Relaxed structures from a DFT study of interstitial F next to interstitial H in ZrO2 (P21/c)

They can include metastable forms and reference structures, such as a clean host or a free molecule. Learned potentials proposed many of the starting structures, and made any amorphous part.

A periodic cell (FHO96Zr48, charge +1, net moment 1 μB), relaxed in r2SCAN:
146
Lattice="-4.2817 -10.4501 -5.2588 4.2817 -10.4501 5.2588 -11.1779 5.2251 5.2588" pbc="T T T"
Zr -3.374 -10.233 -3.726
O -4.971 -9.114 -2.724
O -4.472 -11.777 -2.519
O -4.477 -6.574 -2.513
O -2.649 -14.794 -1.82
O -7.803 -9.598 -1.804
O -2.62 -9.57 -1.82
O -2.633 -4.355 -1.805
Zr -6.054 -10.605 -1.512
Zr -6.05 -5.447 -1.524
Zr -3.814 -13.262 -1.104
Zr -8.98 -8.046 -1.093
Zr -3.798 -8.047 -1.1
O -2.093 -17.414 -0.814
O -2.08 -12.191 -0.821
O -12.389 -6.963 -0.823
O -7.231 -6.987 -0.828
O -2.075 -6.961 -0.811
O -0.241 -19.624 -0.113
O -5.408 -14.42 -0.098
O -0.236 -14.405 -0.127
O -10.542 -9.206 -0.112
O -5.355 -9.154 -0.114
O -0.235 -9.185 -0.118
O -5.398 -3.953 -0.116
O -10.556 -3.941 -0.127
O -0.245 -3.946 -0.104
O -4.902 -11.746 0.102
O -10.076 -6.483 0.109
O -4.915 -6.486 0.112
F -7.292 -10.899 0.445
O -3.069 -13.937 0.815
O -3.053 -8.714 0.823
O -13.366 -3.485 0.803
O -8.234 -3.474 0.809
O -3.077 -3.46 0.838
O -8.293 -8.617 0.87
Zr -1.339 -18.067 1.107
Zr -6.476 -12.895 1.082
Zr -1.333 -12.847 1.101
Zr -11.635 -7.626 1.102
Zr -6.499 -7.621 1.103
Zr -1.326 -7.625 1.099
Zr -11.637 -2.41 1.132
Zr -6.498 -2.389 1.087
Zr -1.331 -2.361 1.084
Zr -4.242 -15.463 1.526
Zr 0.904 -15.462 1.527
Zr -9.366 -10.242 1.541
Zr -4.252 -10.236 1.516
Zr 0.897 -10.237 1.526
Zr -9.406 -5.006 1.52
Zr -4.245 -5.015 1.514
Zr 0.881 -4.99 1.529
Zr -4.248 0.22 1.515
O -2.517 -16.541 1.813
O -2.528 -11.328 1.81
O -12.821 -6.098 1.807
O -7.668 -6.075 1.798
O -2.518 -6.103 1.806
O -7.667 -0.868 1.814
O -2.49 -0.808 1.772
O -7.962 -11.796 2.31
O -5.827 -14.308 2.501
O -0.674 -14.335 2.511
O -10.945 -9.133 2.495
O -5.863 -9.134 2.512
O -0.677 -9.11 2.516
O -10.982 -3.884 2.514
O -5.858 -3.894 2.515
O -0.725 -3.857 2.536
O -5.828 1.344 2.519
O -5.353 -17.012 2.749
O -5.393 -11.77 2.718
O -0.2 -11.797 2.743
O -10.501 -6.582 2.742
O -5.36 -6.593 2.737
O -0.2 -6.569 2.747
O -5.343 -1.362 2.746
O -10.57 -11.789 2.757
O -10.496 -1.348 2.752
O -8.645 -14.766 3.421
O -8.598 -9.56 3.405
O -3.525 -9.589 3.446
O -8.669 -4.364 3.449
O -3.546 -4.411 3.442
O -3.514 -14.81 3.453
O 1.65 -9.582 3.451
O -8.652 0.868 3.46
H -2.45 -2.86 3.573
Zr -6.936 -15.89 3.731
Zr -12.102 -10.665 3.736
Zr -1.775 -10.665 3.726
Zr -12.072 -5.451 3.732
Zr -6.951 -5.476 3.726
Zr -1.775 -5.486 3.732
Zr -12.074 -0.214 3.74
Zr -6.918 -0.215 3.737
Zr -6.864 -10.641 3.803
Zr -9.87 -13.278 4.147
Zr -4.688 -13.281 4.148
Zr -9.835 -8.075 4.145
Zr -4.827 -2.895 4.125
O -2.759 -2.096 4.084
Zr 0.464 -13.282 4.155
Zr -4.684 -8.052 4.16
Zr 0.466 -8.062 4.157
Zr -9.835 -2.832 4.163
Zr -9.841 2.4 4.161
O -2.971 -12.184 4.437
O 2.201 -12.194 4.427
O -8.112 -6.981 4.443
O -2.952 -6.99 4.439
O -8.09 -1.75 4.442
O -8.175 -12.11 4.495
O -1.117 -9.183 5.142
O -6.302 -3.98 5.144
O -6.249 -9.167 5.176
O -10.949 -11.717 5.383
O -5.793 -11.714 5.381
O -0.64 -11.715 5.368
O -10.931 -6.5 5.372
O -5.783 -6.496 5.373
O -0.633 -6.498 5.374
O -10.932 -1.26 5.375
O -5.752 -1.301 5.381
O -10.929 3.968 5.362
O -3.93 -3.492 5.983
O -9.077 -8.733 6.061
O -3.934 -8.705 6.089
O 1.199 -8.69 6.085
O -9.101 -3.478 6.087
O -9.094 1.75 6.08
Zr -7.36 -7.615 6.373
Zr -2.202 -7.625 6.372
Zr -7.387 -2.377 6.381
Zr -5.111 -10.223 6.81
Zr -5.118 -5.003 6.78
O -8.542 -11.333 7.082
O -8.546 -6.096 7.067
O -3.388 -6.083 7.062
O -8.577 -0.861 7.062
O -6.697 -9.1 7.788
O -6.7 -3.878 7.769
O -6.211 -6.56 7.999
Zr -7.796 -5.44 8.985

A periodic cell (FHO96Zr48), relaxed in r2SCAN:
146
Lattice="-4.2817 -10.4501 -5.2588 4.2817 -10.4501 5.2588 -11.1779 5.2251 5.2588" pbc="T T T"
Zr -3.371 -10.237 -3.728
O -4.958 -9.105 -2.743
O -4.481 -11.779 -2.517
O -4.487 -6.568 -2.51
O -7.773 -9.493 -1.901
O -2.642 -14.776 -1.83
O -2.616 -9.57 -1.817
O -2.637 -4.342 -1.789
Zr -6.074 -10.598 -1.544
Zr -6.06 -5.443 -1.53
Zr -3.834 -13.266 -1.094
Zr -8.983 -8.034 -1.104
Zr -3.799 -8.047 -1.105
O -2.093 -17.397 -0.824
O -2.095 -12.182 -0.811
O -12.39 -6.954 -0.824
O -7.241 -6.958 -0.816
O -2.08 -6.956 -0.791
O -0.226 -19.612 -0.128
O -5.398 -14.438 -0.114
O -0.238 -14.398 -0.132
O -10.528 -9.203 -0.139
O -0.235 -9.184 -0.114
O -5.346 -9.139 -0.131
O -10.553 -3.945 -0.122
O -5.398 -3.949 -0.122
O -0.242 -3.935 -0.098
O -4.925 -11.733 0.115
O -10.078 -6.479 0.11
O -4.912 -6.481 0.11
F -7.335 -10.817 0.17
O -3.066 -13.939 0.811
O -3.051 -8.716 0.823
O -13.36 -3.52 0.821
O -8.224 -3.483 0.807
O -3.082 -3.453 0.846
O -8.289 -8.603 0.869
Zr -1.34 -18.056 1.096
Zr -6.537 -12.807 1.109
Zr -1.337 -12.842 1.094
Zr -11.619 -7.641 1.102
Zr -6.495 -7.621 1.101
Zr -1.328 -7.624 1.104
Zr -6.498 -2.385 1.083
Zr -1.336 -2.355 1.085
Zr -11.654 -2.389 1.156
Zr 0.904 -15.457 1.538
Zr -4.265 -15.447 1.515
Zr -9.288 -10.282 1.527
Zr -4.26 -10.229 1.513
Zr 0.903 -10.237 1.52
Zr -9.408 -5.002 1.521
Zr -4.246 -5.017 1.512
Zr 0.884 -4.982 1.534
Zr -4.256 0.245 1.493
O -2.533 -16.546 1.81
O -2.529 -11.328 1.811
O -12.823 -6.124 1.819
O -7.668 -6.073 1.803
O -2.518 -6.1 1.804
O -7.669 -0.87 1.811
O -2.499 -0.797 1.755
O -7.894 -11.7 2.197
O -5.843 -14.289 2.49
O -0.674 -14.33 2.507
O -10.937 -9.141 2.485
O -5.861 -9.136 2.497
O -0.671 -9.111 2.513
O -10.975 -3.897 2.528
O -5.854 -3.887 2.509
O -0.728 -3.858 2.531
O -5.843 1.349 2.501
O -5.362 -17.002 2.747
O -5.372 -11.77 2.739
O -0.197 -11.794 2.738
O -10.496 -6.588 2.74
O -5.362 -6.595 2.734
O -0.201 -6.564 2.748
O -5.333 -1.347 2.744
O -10.555 -11.794 2.758
O -10.499 -1.342 2.765
O -3.519 -14.8 3.44
O -8.633 -14.747 3.413
O -8.609 -9.565 3.418
O -3.517 -9.583 3.439
O 1.66 -9.575 3.434
O -8.66 -4.358 3.449
O -3.561 -4.437 3.448
O -8.652 0.874 3.449
H -2.409 -2.911 3.571
Zr -6.935 -15.88 3.731
Zr -12.086 -10.656 3.722
Zr -1.778 -10.666 3.719
Zr -12.073 -5.456 3.729
Zr -6.95 -5.479 3.724
Zr -1.78 -5.493 3.742
Zr -6.92 -0.212 3.734
Zr -6.933 -10.724 3.794
Zr -12.078 -0.212 3.76
O -2.736 -2.133 4.042
Zr -4.695 -13.281 4.148
Zr -9.837 -8.084 4.134
Zr 0.473 -8.058 4.145
Zr -4.815 -2.892 4.113
Zr -9.826 -13.255 4.165
Zr 0.462 -13.272 4.156
Zr -4.709 -8.077 4.15
Zr -9.834 -2.835 4.165
Zr -9.836 2.401 4.158
O -2.969 -12.184 4.436
O 2.201 -12.184 4.427
O -8.115 -6.982 4.441
O -2.965 -6.999 4.435
O -8.097 -1.742 4.442
O -8.191 -12.098 4.651
O -1.117 -9.18 5.131
O -6.301 -3.981 5.133
O -6.264 -9.188 5.165
O -10.953 -11.705 5.388
O -5.782 -11.733 5.395
O -0.642 -11.712 5.361
O -10.932 -6.499 5.367
O -5.786 -6.501 5.371
O -0.641 -6.509 5.376
O -10.933 -1.257 5.383
O -5.761 -1.311 5.37
O -10.929 3.971 5.361
O 1.216 -8.697 6.037
O -3.942 -3.485 5.978
O -9.078 -8.74 6.064
O -3.945 -8.715 6.078
O -9.094 -3.48 6.081
O -9.082 1.739 6.066
Zr -7.358 -7.624 6.366
Zr -2.22 -7.622 6.363
Zr -7.376 -2.374 6.381
Zr -5.123 -10.229 6.798
Zr -5.121 -4.995 6.77
O -8.542 -6.101 7.063
O -3.397 -6.083 7.06
O -8.576 -0.865 7.063
O -8.573 -11.345 7.159
O -6.701 -9.102 7.788
O -6.693 -3.88 7.758
O -6.208 -6.56 7.997
Zr -7.784 -5.429 8.98

A periodic cell (FHO96Zr48, charge -2), relaxed in r2SCAN:
146
Lattice="-4.2817 -10.4501 -5.2588 4.2817 -10.4501 5.2588 -11.1779 5.2251 5.2588" pbc="T T T"
Zr -3.386 -10.214 -3.841
O -4.96 -9.097 -2.715
O -4.484 -11.792 -2.522
O -4.46 -6.552 -2.49
O -2.608 -14.755 -1.901
O -2.639 -9.592 -1.821
O -7.769 -9.55 -1.827
O -2.651 -4.374 -1.81
Zr -6.037 -10.661 -1.537
Zr -6.055 -5.451 -1.464
Zr -3.815 -13.291 -1.142
Zr -8.97 -8.067 -1.088
Zr -3.802 -8.083 -1.108
O -7.239 -12.169 -0.831
O -2.084 -12.193 -0.835
O -2.072 -6.977 -0.834
O -12.382 -6.933 -0.849
O -7.27 -6.946 -0.726
O -2.367 -16.958 -0.404
O -5.372 -14.403 -0.159
O -0.497 -19.524 -0.078
O -0.245 -14.438 -0.146
O -10.556 -9.179 -0.119
O -5.393 -9.187 -0.102
O -0.25 -9.192 -0.135
O -0.239 -3.977 -0.131
O -10.536 -3.943 -0.126
O -5.399 -3.94 -0.093
O -4.907 -11.725 0.116
O -10.058 -6.49 0.123
O -4.914 -6.504 0.138
O -3.038 -13.976 0.78
O -8.224 -8.746 0.829
O -3.054 -8.724 0.807
O -8.209 -3.483 0.823
O -3.085 -3.502 0.806
O -13.452 -3.309 0.954
Zr -6.481 -12.854 1.086
Zr -1.336 -12.861 1.088
Zr -11.644 -7.602 1.096
Zr -6.507 -7.633 1.127
Zr -1.314 -7.624 1.101
Zr -11.64 -2.363 1.109
Zr -6.485 -2.374 1.106
Zr -1.369 -2.404 1.112
Zr -1.336 -18.008 1.175
Zr -4.201 -15.486 1.508
Zr 0.895 -15.461 1.503
Zr -9.442 -10.268 1.547
Zr 0.893 -10.259 1.541
Zr -4.247 -10.236 1.529
Zr -9.407 -5.001 1.521
Zr -4.255 -5.011 1.536
Zr 0.929 -4.97 1.471
Zr -4.249 0.25 1.507
O -7.682 -11.355 1.822
O -2.527 -11.342 1.808
O -7.685 -6.106 1.838
O -2.515 -6.115 1.805
O -12.809 -6.038 1.76
O -7.688 -0.874 1.833
O -2.535 -0.862 1.801
O -2.599 -16.631 2.051
O -5.745 -14.345 2.464
O -0.683 -14.349 2.501
O -10.967 -9.08 2.513
O -5.823 -9.12 2.524
O -0.67 -9.096 2.482
O -10.978 -3.871 2.501
O -5.834 -3.879 2.523
O -0.685 -3.883 2.493
O -5.833 1.335 2.507
O -5.349 -11.8 2.747
O -0.219 -11.822 2.73
O -10.514 -6.559 2.744
O -0.152 -6.551 2.739
O -10.502 -1.341 2.744
O -5.352 -1.334 2.738
O -5.342 -17.03 2.751
O -10.472 -11.813 2.751
O -5.361 -6.574 2.756
O -8.408 -14.592 3.242
O -3.486 -9.569 3.433
O -8.663 -4.365 3.442
O -3.49 -4.346 3.413
O -3.468 -14.756 3.462
O 1.521 -9.755 3.54
O -8.651 -9.579 3.456
O -8.669 0.868 3.472
Zr -6.899 -15.882 3.692
Zr -12.137 -10.753 3.702
Zr -6.943 -10.692 3.738
Zr -1.74 -10.643 3.726
Zr -1.76 -5.456 3.723
Zr -12.1 -5.435 3.716
Zr -6.933 -5.446 3.749
Zr -12.085 -0.215 3.729
Zr -6.941 -0.24 3.757
Zr -4.668 -13.275 4.149
Zr 0.469 -13.286 4.144
Zr -9.862 -8.07 4.145
Zr -9.844 -2.845 4.149
Zr -4.693 -2.828 4.145
Zr -9.845 2.423 4.144
Zr -9.822 -13.414 4.221
Zr -4.696 -8.067 4.158
Zr 0.614 -8.005 4.166
O 2.196 -12.243 4.413
O -8.121 -6.963 4.449
O -2.988 -6.956 4.43
O -8.098 -1.793 4.427
O -8.113 -12.185 4.477
O -2.956 -12.15 4.46
H -9.798 -15.339 4.737
O -6.278 -9.181 5.148
O -1.078 -9.149 5.11
O -6.267 -3.95 5.158
O -10.977 -11.733 5.369
O -5.769 -11.703 5.379
O -0.628 -11.701 5.37
O -10.944 -6.506 5.376
O -5.788 -6.497 5.373
O -0.697 -6.485 5.378
O -10.924 -1.283 5.367
O -5.781 -1.282 5.374
O -11.045 3.901 5.388
O -3.88 -3.532 5.965
O -9.118 -8.683 6.088
O -3.932 -8.735 6.061
O 1.201 -8.666 6.088
O -9.108 -3.523 6.055
O -9.148 1.876 6.071
Zr -2.196 -7.628 6.348
Zr -7.368 -7.605 6.369
Zr -7.409 -2.401 6.422
Zr -5.13 -10.223 6.79
Zr -5.085 -4.988 6.765
O -8.406 -0.6 6.824
O -8.51 -11.249 7.053
O -8.528 -6.076 7.083
O -3.394 -6.14 7.068
O -6.701 -9.096 7.77
O -6.608 -3.967 7.789
O -6.202 -6.573 8.004
F -8.497 -2.433 8.295
Zr -7.776 -5.42 9.029
